Relaxed structures from a DFT study of Mg on Al's site at the 1/2⟨110⟩ edge dislocation in Al (Fm-3m)

They can include metastable forms and reference structures, such as a clean host or a free molecule. Learned potentials proposed many of the starting structures, and made any amorphous part.

The defect in the dipole's cell (Al743Mg), relaxed in PBEsol with the first 506 atoms held:
744
Lattice="44.2214 0 0 0.0733 27.8419 2.4589 0 0 9.8355" pbc="T T T"
Al 5.705 1.381 0.748
Al 17.616 1.38 0.744
Al 8.663 1.494 0.717
Al 11.652 1.538 0.703
Al 14.649 1.497 0.713
Al 26.454 0.918 0.82
Al 23.516 1.069 0.798
Al 2.763 1.239 0.775
Al 20.571 1.227 0.774
Al 29.549 7.71 0.784
Al 32.38 7.662 0.786
Al 35.214 7.672 0.785
Al 38.047 7.735 0.78
Al 26.724 7.805 0.781
Al 40.875 7.838 0.775
Al 23.913 7.932 0.781
Al 43.688 7.966 0.775
Al 2.254 8.104 0.787
Al 21.132 8.079 0.795
Al 18.395 8.247 0.841
Al 4.997 8.258 0.827
Al 7.69 8.405 0.917
Al 15.707 8.394 0.939
Al 10.361 8.413 1.019
Al 13.035 8.398 1.031
Al 7.086 3.719 1.524
Al 16.238 3.718 1.517
Al 10.112 3.793 1.476
Al 13.195 3.79 1.47
Al 27.994 3.139 1.628
Al 25.085 3.265 1.61
Al 42.499 3.298 1.605
Al 1.188 3.435 1.587
Al 22.164 3.411 1.589
Al 4.118 3.578 1.564
Al 19.221 3.568 1.561
Al 30.992 10.008 1.591
Al 33.796 9.988 1.591
Al 36.602 10.023 1.591
Al 28.193 10.083 1.593
Al 39.405 10.11 1.591
Al 25.406 10.202 1.598
Al 42.198 10.234 1.595
Al 0.751 10.38 1.605
Al 22.637 10.352 1.61
Al 3.505 10.539 1.625
Al 19.889 10.521 1.634
Al 22.864 17.443 1.628
Al 3.306 17.599 1.646
Al 20.097 17.596 1.641
Al 6.101 17.719 1.649
Al 17.312 17.719 1.646
Al 8.904 17.8 1.65
Al 11.71 17.828 1.65
Al 14.514 17.8 1.649
Al 6.241 10.697 1.658
Al 17.155 10.689 1.668
Al 8.977 10.79 1.696
Al 11.7 10.8 1.716
Al 14.421 10.78 1.704
Al 11.655 6.036 2.095
Al 8.524 6.027 2.199
Al 14.783 6.018 2.173
Al 5.454 5.922 2.335
Al 17.883 5.912 2.322
Al 32.364 5.342 2.441
Al 29.497 5.393 2.436
Al 35.23 5.352 2.439
Al 38.097 5.42 2.431
Al 26.625 5.492 2.425
Al 40.967 5.527 2.42
Al 23.745 5.62 2.411
Al 43.842 5.652 2.407
Al 2.512 5.784 2.388
Al 20.845 5.761 2.386
Al 26.855 12.482 2.41
Al 24.095 12.63 2.425
Al 43.51 12.657 2.426
Al 2.047 12.819 2.445
Al 21.346 12.799 2.448
Al 1.468 26.739 2.443
Al 22.008 26.727 2.445
Al 4.394 26.88 2.424
Al 19.069 26.879 2.423
Al 7.321 27.003 2.404
Al 16.133 27.007 2.401
Al 4.802 12.976 2.467
Al 18.598 12.964 2.473
Al 7.563 13.094 2.491
Al 10.326 13.146 2.512
Al 13.083 13.143 2.515
Al 15.841 13.085 2.497
Al 21.592 19.866 2.459
Al 4.633 19.992 2.464
Al 18.784 19.995 2.46
Al 7.463 20.091 2.46
Al 10.297 20.148 2.455
Al 13.13 20.15 2.454
Al 15.961 20.096 2.456
Al 24.955 26.569 2.469
Al 22.045 1.147 3.245
Al 1.297 1.166 3.244
Al 4.233 1.311 3.221
Al 19.095 1.305 3.219
Al 7.181 1.444 3.191
Al 16.135 1.446 3.186
Al 10.153 1.526 3.166
Al 13.155 1.528 3.164
Al 30.964 7.679 3.245
Al 33.797 7.66 3.245
Al 36.631 7.697 3.241
Al 28.135 7.753 3.241
Al 39.463 7.782 3.236
Al 25.316 7.866 3.239
Al 42.284 7.9 3.233
Al 0.865 8.034 3.237
Al 22.517 8.003 3.244
Al 25.527 14.91 3.235
Al 24.986 0.992 3.268
Al 3.632 8.179 3.261
Al 19.757 8.16 3.271
Al 6.349 8.34 3.325
Al 17.047 8.333 3.343
Al 0.611 15.098 3.266
Al 22.78 15.08 3.26
Al 20.027 15.244 3.281
Al 3.373 15.255 3.282
Al 6.145 15.385 3.292
Al 17.263 15.379 3.293
Al 8.927 15.467 3.3
Al 11.709 15.494 3.305
Al 14.488 15.464 3.302
Al 23.22 22.108 3.301
Al 3.112 22.243 3.283
Al 20.329 22.245 3.282
Al 5.983 22.359 3.272
Al 8.851 22.444 3.263
Al 14.583 22.448 3.261
Al 17.453 22.364 3.269
Al 11.717 22.477 3.258
Al 9.027 8.428 3.433
Al 11.697 8.394 3.499
Al 14.37 8.41 3.452
Al 11.652 3.796 3.923
Al 2.65 3.506 4.036
Al 20.697 3.488 4.035
Al 17.735 3.647 4
Al 5.596 3.651 4.005
Al 8.59 3.769 3.958
Al 14.726 3.768 3.95
Al 32.394 9.991 4.05
Al 35.199 9.999 4.049
Al 38.005 10.061 4.05
Al 26.541 3.199 4.078
Al 23.627 3.337 4.059
Al 43.952 3.366 4.055
Al 29.592 10.04 4.051
Al 26.798 10.138 4.054
Al 40.803 10.168 4.051
Al 24.019 10.274 4.062
Al 43.587 10.305 4.057
Al 21.261 10.434 4.079
Al 2.13 10.458 4.072
Al 4.874 10.62 4.099
Al 18.521 10.609 4.109
Al 15.787 10.747 4.146
Al 7.609 10.757 4.136
Al 24.239 17.359 4.075
Al 1.915 17.529 4.102
Al 21.483 17.522 4.095
Al 4.702 17.663 4.107
Al 18.706 17.662 4.103
Al 7.502 17.765 4.108
Al 10.307 17.821 4.109
Al 13.113 17.821 4.108
Al 15.914 17.766 4.107
Al 21.895 24.46 4.102
Al 4.472 24.598 4.084
Al 18.979 24.6 4.082
Al 7.372 24.71 4.068
Al 16.072 24.715 4.065
Al 10.271 24.779 4.057
Al 13.17 24.782 4.056
Al 10.341 10.801 4.169
Al 13.059 10.794 4.173
Al 10.096 6.039 4.586
Al 13.213 6.032 4.57
Al 6.968 5.985 4.738
Al 16.353 5.978 4.715
Al 19.376 5.836 4.822
Al 3.973 5.853 4.828
Al 11.724 27.094 4.846
Al 33.797 5.339 4.899
Al 28.062 5.438 4.89
Al 30.931 5.361 4.898
Al 36.663 5.38 4.894
Al 39.532 5.47 4.885
Al 25.187 5.554 4.878
Al 42.403 5.588 4.873
Al 1.063 5.718 4.858
Al 22.299 5.689 4.859
Al 28.239 12.423 4.863
Al 25.473 12.552 4.875
Al 0.669 12.738 4.894
Al 22.72 12.714 4.894
Al 3.424 12.899 4.914
Al 19.973 12.884 4.919
Al 6.181 13.042 4.938
Al 17.221 13.032 4.944
Al 22.986 19.793 4.912
Al 3.223 19.931 4.925
Al 20.191 19.933 4.919
Al 6.047 20.046 4.921
Al 17.374 20.05 4.917
Al 8.88 20.126 4.916
Al 14.546 20.129 4.914
Al 11.713 20.156 4.913
Al 23.481 26.648 4.915
Al 2.931 26.811 4.892
Al 20.538 26.804 4.893
Al 5.857 26.946 4.872
Al 17.601 26.947 4.871
Al 8.787 27.05 4.854
Al 14.664 27.054 4.852
Al 8.945 13.128 4.961
Al 14.462 13.121 4.967
Al 11.705 13.151 4.976
Al 8.663 1.494 5.635
Al 11.652 1.538 5.621
Al 14.649 1.497 5.631
Al 26.454 0.919 5.738
Al 23.516 1.069 5.716
Al 2.763 1.239 5.692
Al 20.571 1.227 5.692
Al 5.705 1.381 5.666
Al 17.616 1.38 5.662
Al 29.549 7.71 5.702
Al 32.38 7.662 5.704
Al 35.214 7.672 5.702
Al 38.047 7.735 5.698
Al 26.724 7.805 5.698
Al 40.875 7.838 5.693
Al 23.913 7.932 5.698
Al 43.688 7.966 5.693
Al 2.254 8.104 5.704
Al 21.132 8.079 5.712
Al 4.997 8.258 5.745
Al 24.154 14.994 5.707
Al 1.99 15.178 5.734
Al 21.405 15.164 5.73
Al 4.758 15.325 5.746
Al 18.647 15.317 5.747
Al 21.772 22.178 5.749
Al 4.548 22.304 5.736
Al 18.89 22.308 5.734
Al 7.418 22.407 5.726
Al 16.018 22.412 5.723
Al 10.284 22.468 5.719
Al 13.15 22.47 5.718
Al 18.395 8.247 5.759
Al 7.69 8.405 5.835
Al 7.536 15.433 5.756
Al 15.876 15.428 5.757
Al 10.318 15.488 5.762
Al 13.099 15.486 5.763
Al 10.361 8.413 5.937
Al 13.035 8.397 5.948
Al 15.707 8.394 5.856
Al 7.086 3.719 6.442
Al 16.238 3.718 6.435
Al 10.112 3.792 6.393
Al 13.195 3.789 6.388
Al 27.994 3.139 6.546
Al 25.085 3.265 6.528
Al 42.499 3.298 6.522
Al 1.188 3.435 6.505
Al 22.164 3.411 6.507
Al 4.118 3.578 6.481
Al 19.221 3.568 6.479
Al 30.992 10.008 6.509
Al 33.796 9.988 6.508
Al 36.602 10.023 6.508
Al 28.193 10.083 6.511
Al 39.405 10.11 6.509
Al 25.406 10.202 6.516
Al 42.198 10.234 6.512
Al 0.751 10.38 6.522
Al 22.637 10.352 6.528
Al 3.505 10.539 6.543
Al 22.864 17.443 6.545
Al 20.435 24.532 6.55
Al 5.922 24.658 6.534
Al 17.525 24.662 6.532
Al 8.822 24.752 6.52
Al 11.72 24.79 6.514
Al 14.621 24.756 6.518
Al 19.889 10.521 6.552
Al 6.241 10.697 6.576
Al 17.155 10.689 6.586
Al 8.977 10.79 6.614
Al 11.7 10.8 6.634
Al 14.421 10.78 6.622
Al 3.306 17.599 6.564
Al 20.097 17.596 6.559
Al 6.101 17.719 6.567
Al 17.312 17.719 6.564
Al 8.904 17.8 6.567
Al 11.71 17.828 6.567
Al 14.514 17.8 6.566
Al 23.359 24.385 6.572
Al 3.02 24.534 6.551
Al 11.655 6.036 7.013
Al 8.525 6.027 7.116
Al 14.782 6.018 7.09
Al 17.883 5.912 7.24
Al 38.097 5.42 7.349
Al 26.625 5.492 7.343
Al 40.967 5.527 7.338
Al 23.745 5.62 7.328
Al 43.842 5.652 7.325
Al 2.512 5.784 7.306
Al 20.845 5.761 7.304
Al 5.454 5.922 7.253
Al 26.855 12.481 7.327
Al 24.095 12.63 7.343
Al 43.51 12.657 7.344
Al 4.394 26.88 7.342
Al 19.069 26.879 7.341
Al 7.321 27.003 7.321
Al 16.133 27.007 7.319
Al 10.255 27.081 7.307
Al 13.195 27.084 7.307
Al 32.364 5.342 7.358
Al 29.497 5.393 7.354
Al 35.23 5.352 7.356
Al 2.047 12.819 7.362
Al 21.346 12.799 7.365
Al 4.802 12.976 7.385
Al 18.598 12.964 7.391
Al 7.563 13.094 7.408
Al 10.326 13.146 7.43
Al 13.083 13.143 7.433
Al 15.841 13.085 7.415
Al 21.592 19.866 7.376
Al 4.633 19.992 7.382
Al 18.784 19.995 7.377
Al 7.463 20.091 7.377
Al 10.297 20.148 7.373
Al 13.13 20.15 7.372
Al 15.961 20.096 7.374
Al 24.955 26.569 7.387
Al 1.468 26.739 7.361
Al 22.008 26.727 7.363
Al 4.233 1.311 8.139
Al 19.095 1.305 8.136
Al 7.181 1.444 8.108
Al 16.135 1.446 8.104
Al 10.153 1.526 8.083
Al 13.154 1.528 8.081
Al 24.986 0.992 8.185
Al 22.045 1.147 8.163
Al 1.297 1.166 8.161
Al 30.964 7.68 8.162
Al 33.797 7.66 8.162
Al 36.631 7.697 8.159
Al 28.135 7.753 8.158
Al 39.463 7.782 8.153
Al 25.316 7.866 8.156
Al 42.284 7.9 8.15
Al 0.865 8.034 8.155
Al 22.518 8.003 8.161
Al 3.632 8.179 8.178
Al 19.757 8.159 8.188
Al 6.349 8.34 8.242
Al 25.527 14.91 8.153
Al 0.611 15.098 8.184
Al 22.78 15.08 8.178
Al 20.027 15.244 8.198
Al 3.373 15.255 8.199
Al 6.145 15.385 8.21
Al 17.263 15.379 8.211
Al 8.927 15.467 8.218
Al 11.709 15.494 8.223
Al 14.488 15.464 8.22
Al 23.22 22.108 8.219
Al 3.112 22.243 8.201
Al 20.329 22.245 8.2
Al 5.983 22.359 8.19
Al 8.851 22.444 8.18
Al 14.583 22.448 8.178
Al 17.453 22.364 8.187
Al 11.717 22.477 8.176
Al 17.047 8.334 8.26
Al 9.026 8.428 8.35
Al 11.697 8.394 8.416
Al 14.37 8.41 8.369
Al 11.652 3.796 8.841
Al 17.735 3.647 8.917
Al 5.597 3.651 8.922
Al 8.59 3.769 8.875
Al 14.726 3.768 8.867
Al 26.541 3.199 8.996
Al 23.627 3.337 8.976
Al 43.952 3.366 8.972
Al 2.649 3.506 8.953
Al 20.697 3.488 8.953
Al 29.592 10.04 8.968
Al 32.394 9.991 8.967
Al 35.199 9.999 8.967
Al 26.798 10.138 8.971
Al 38.005 10.061 8.967
Al 40.803 10.168 8.969
Al 24.019 10.274 8.979
Al 43.587 10.305 8.975
Al 21.261 10.434 8.996
Al 2.13 10.458 8.99
Al 4.874 10.62 9.017
Al 18.522 10.609 9.026
Al 24.239 17.359 8.993
Al 1.915 17.529 9.019
Al 21.483 17.522 9.012
Al 4.702 17.663 9.024
Al 18.706 17.662 9.021
Al 7.502 17.765 9.025
Al 10.307 17.821 9.026
Al 13.113 17.821 9.025
Al 15.914 17.766 9.024
Al 21.895 24.46 9.019
Al 4.472 24.598 9.001
Al 18.979 24.6 8.999
Al 7.372 24.71 8.985
Al 16.072 24.715 8.983
Al 10.271 24.779 8.975
Al 13.17 24.782 8.974
Al 15.787 10.747 9.063
Al 7.609 10.757 9.053
Al 10.341 10.801 9.086
Al 13.059 10.794 9.09
Al 10.095 6.039 9.503
Al 13.213 6.032 9.488
Al 16.352 5.978 9.631
Al 19.376 5.836 9.739
Al 3.973 5.853 9.745
Al 6.968 5.985 9.654
Al 33.797 5.339 9.816
Al 28.062 5.438 9.807
Al 30.931 5.361 9.815
Al 36.663 5.38 9.811
Al 39.532 5.47 9.802
Al 25.187 5.554 9.795
Al 42.403 5.588 9.79
Al 1.063 5.718 9.775
Al 22.299 5.689 9.777
Al 28.239 12.423 9.78
Al 25.473 12.552 9.792
Al 0.669 12.738 9.811
Al 22.72 12.714 9.812
Al 3.424 12.899 9.832
Al 19.973 12.884 9.837
Al 22.986 19.793 9.829
Al 3.223 19.932 9.842
Al 20.191 19.933 9.836
Al 6.047 20.046 9.838
Al 17.374 20.05 9.834
Al 8.88 20.126 9.833
Al 14.546 20.129 9.831
Al 11.713 20.156 9.83
Al 23.481 26.648 9.833
Al 2.931 26.811 9.81
Al 20.538 26.804 9.81
Al 5.857 26.946 9.79
Al 17.601 26.948 9.788
Al 8.787 27.05 9.771
Al 11.724 27.094 9.764
Al 14.664 27.054 9.77
Al 6.181 13.042 9.855
Al 17.221 13.032 9.861
Al 8.945 13.128 9.878
Al 14.462 13.122 9.884
Al 11.705 13.151 9.893
Al 24.154 14.994 10.624
Al 21.405 15.164 10.648
Al 7.418 22.407 10.643
Al 16.018 22.412 10.64
Al 10.284 22.468 10.636
Al 13.15 22.47 10.635
Al 1.99 15.178 10.651
Al 4.758 15.325 10.664
Al 18.647 15.317 10.664
Al 7.536 15.433 10.673
Al 15.876 15.428 10.674
Al 10.318 15.488 10.68
Al 13.099 15.486 10.681
Al 21.772 22.178 10.667
Al 4.548 22.304 10.654
Al 18.89 22.308 10.651
Al 17.525 24.662 11.449
Al 8.822 24.751 11.437
Al 11.72 24.79 11.431
Al 14.621 24.756 11.435
Al 23.359 24.385 11.489
Al 3.02 24.534 11.468
Al 20.435 24.532 11.468
Al 5.922 24.658 11.452
Al 10.255 27.081 12.225
Al 13.195 27.084 12.224
Al 32.328 0.727 0.848
Al 35.268 0.741 0.844
Al 29.39 0.796 0.837
Al 38.204 0.829 0.83
Al 41.132 0.957 0.811
Al 44.057 1.096 0.794
Al 31.07 17.025 1.536
Al 33.782 16.981 1.524
Al 33.798 3.026 1.642
Al 30.898 3.053 1.639
Al 36.697 3.074 1.634
Al 39.598 3.174 1.619
Al 36.526 17.01 1.552
Al 28.339 17.109 1.568
Al 39.254 17.146 1.595
Al 25.608 17.272 1.602
Al 41.993 17.3 1.622
Al 0.529 17.454 1.639
Al 35.105 19.296 2.223
Al 32.45 19.422 2.21
Al 29.779 19.408 2.293
Al 32.402 12.321 2.395
Al 35.186 12.328 2.397
Al 29.625 12.376 2.4
Al 37.97 12.389 2.405
Al 40.747 12.508 2.413
Al 37.768 19.45 2.363
Al 27.097 19.546 2.392
Al 40.486 19.584 2.431
Al 24.369 19.716 2.442
Al 43.245 19.729 2.459
Al 1.817 19.866 2.466
Al 30.878 26.309 2.521
Al 33.876 26.278 2.526
Al 36.872 26.34 2.508
Al 27.907 26.42 2.499
Al 39.83 26.461 2.482
Al 42.767 26.6 2.461
Al 31.035 14.684 3.19
Al 33.792 14.652 3.186
Al 36.559 14.685 3.204
Al 28.277 14.767 3.211
Al 39.323 14.787 3.225
Al 42.078 14.938 3.248
Al 33.799 0.721 3.306
Al 30.856 0.757 3.305
Al 36.738 0.777 3.296
Al 27.921 0.854 3.288
Al 39.67 0.893 3.28
Al 42.595 1.026 3.262
Al 26.145 21.96 3.342
Al 41.57 21.984 3.319
Al 0.241 22.114 3.296
Al 38.626 21.859 3.383
Al 29.171 21.825 3.455
Mg 35.467 21.737 3.56
Al 32.304 21.786 3.586
Al 32.434 17.013 3.983
Al 35.153 16.981 4
Al 29.708 17.055 4.009
Al 37.893 17.062 4.028
Al 26.975 17.186 4.045
Al 32.349 3.031 4.1
Al 35.247 3.042 4.096
Al 29.446 3.091 4.094
Al 38.147 3.12 4.086
Al 41.049 3.235 4.072
Al 40.624 17.22 4.068
Al 43.37 17.378 4.09
Al 39.954 24.197 4.142
Al 24.826 24.307 4.125
Al 42.884 24.331 4.118
Al 1.571 24.467 4.1
Al 30.794 24.045 4.203
Al 33.846 24.043 4.24
Al 36.991 24.084 4.19
Al 27.786 24.153 4.162
Al 31.121 19.401 4.699
Al 33.796 19.403 4.677
Al 36.469 19.324 4.791
Al 28.446 19.464 4.806
Al 31.013 12.342 4.855
Al 33.794 12.317 4.854
Al 36.579 12.352 4.859
Al 39.361 12.444 4.867
Al 42.13 12.58 4.878
Al 39.143 19.502 4.862
Al 25.741 19.634 4.881
Al 41.867 19.659 4.908
Al 0.419 19.799 4.923
Al 26.428 26.492 4.942
Al 41.301 26.531 4.931
Al 44.23 26.67 4.911
Al 32.363 26.291 4.993
Al 35.381 26.296 4.98
Al 29.388 26.359 4.972
Al 38.361 26.4 4.958
Al 32.415 14.663 5.643
Al 38.201 0.827 5.746
Al 41.133 0.958 5.73
Al 44.057 1.096 5.712
Al 29.656 14.717 5.658
Al 35.175 14.659 5.655
Al 37.941 14.728 5.674
Al 26.901 14.833 5.682
Al 40.701 14.859 5.696
Al 43.454 15.018 5.717
Al 1.679 22.179 5.748
Al 32.333 0.723 5.764
Al 35.268 0.738 5.761
Al 29.388 0.799 5.758
Al 27.64 21.886 5.847
Al 40.112 21.916 5.801
Al 24.674 22.035 5.775
Al 43.023 22.049 5.765
Al 37.141 21.776 5.935
Al 30.736 21.791 5.989
Al 33.81 21.769 6.1
Al 33.794 17.001 6.445
Al 39.597 3.174 6.537
Al 31.074 17.026 6.45
Al 36.522 17.009 6.479
Al 28.341 17.109 6.485
Al 39.258 17.136 6.511
Al 25.609 17.272 6.52
Al 41.995 17.299 6.54
Al 33.799 3.025 6.558
Al 30.899 3.051 6.557
Al 36.696 3.073 6.55
Al 0.53 17.455 6.556
Al 35.446 23.987 6.634
Al 29.286 24.085 6.643
Al 38.474 24.127 6.628
Al 26.301 24.229 6.601
Al 41.42 24.262 6.587
Al 0.118 24.399 6.568
Al 32.31 24.031 6.697
Al 32.448 19.405 7.133
Al 29.781 19.41 7.21
Al 35.12 19.379 7.168
Al 32.403 12.322 7.312
Al 35.186 12.326 7.316
Al 29.625 12.375 7.317
Al 37.97 12.39 7.322
Al 40.747 12.508 7.331
Al 37.801 19.408 7.288
Al 27.098 19.547 7.308
Al 40.499 19.581 7.351
Al 24.368 19.716 7.36
Al 43.249 19.73 7.377
Al 1.818 19.866 7.384
Al 30.87 26.316 7.447
Al 33.887 26.264 7.439
Al 36.865 26.329 7.424
Al 27.908 26.419 7.416
Al 39.833 26.462 7.403
Al 42.767 26.599 7.379
Al 31.034 14.681 8.106
Al 33.794 14.655 8.103
Al 36.558 14.683 8.124
Al 28.277 14.767 8.128
Al 39.323 14.787 8.144
Al 33.8 0.721 8.224
Al 30.86 0.751 8.22
Al 36.735 0.777 8.213
Al 27.921 0.854 8.207
Al 39.669 0.89 8.196
Al 42.595 1.026 8.179
Al 42.077 14.938 8.166
Al 41.568 21.983 8.238
Al 0.241 22.114 8.215
Al 38.621 21.847 8.309
Al 26.145 21.96 8.261
Al 29.179 21.825 8.376
Al 35.488 21.77 8.437
Al 32.289 21.775 8.518
Al 32.43 17.003 8.903
Al 35.153 16.999 8.912
Al 29.706 17.054 8.926
Al 32.349 3.03 9.018
Al 35.247 3.041 9.014
Al 29.447 3.089 9.011
Al 38.147 3.118 9.003
Al 41.049 3.235 8.988
Al 37.89 17.065 8.954
Al 26.974 17.185 8.962
Al 40.623 17.22 8.986
Al 43.37 17.378 9.008
Al 24.826 24.308 9.044
Al 42.881 24.331 9.035
Al 1.571 24.467 9.019
Al 30.792 24.044 9.134
Al 33.895 24.005 9.123
Al 36.958 24.062 9.089
Al 27.789 24.151 9.078
Al 39.949 24.193 9.061
Al 31.111 19.396 9.621
Al 33.779 19.39 9.581
Al 36.449 19.377 9.672
Al 28.441 19.463 9.723
Al 31.013 12.341 9.773
Al 33.794 12.316 9.772
Al 36.579 12.35 9.778
Al 39.361 12.444 9.785
Al 42.13 12.582 9.796
Al 39.132 19.503 9.785
Al 25.74 19.634 9.799
Al 41.863 19.658 9.827
Al 0.417 19.798 9.842
Al 41.302 26.53 9.848
Al 44.23 26.669 9.828
Al 32.377 26.278 9.901
Al 35.379 26.291 9.895
Al 29.385 26.36 9.891
Al 38.353 26.393 9.871
Al 26.43 26.491 9.86
Al 29.655 14.717 10.576
Al 32.411 14.656 10.56
Al 35.175 14.66 10.57
Al 37.942 14.725 10.592
Al 26.9 14.832 10.599
Al 40.7 14.863 10.614
Al 43.454 15.019 10.635
Al 40.106 21.919 10.721
Al 24.674 22.035 10.693
Al 43.019 22.049 10.682
Al 1.678 22.178 10.666
Al 37.088 21.805 10.79
Al 27.642 21.885 10.763
Al 30.747 21.789 10.922
Al 33.886 21.768 10.915
Al 38.462 24.124 11.532
Al 26.303 24.228 11.517
Al 41.42 24.264 11.505
Al 0.118 24.399 11.484
Al 32.344 24.016 11.59
Al 35.432 24.028 11.578
Al 29.284 24.085 11.562
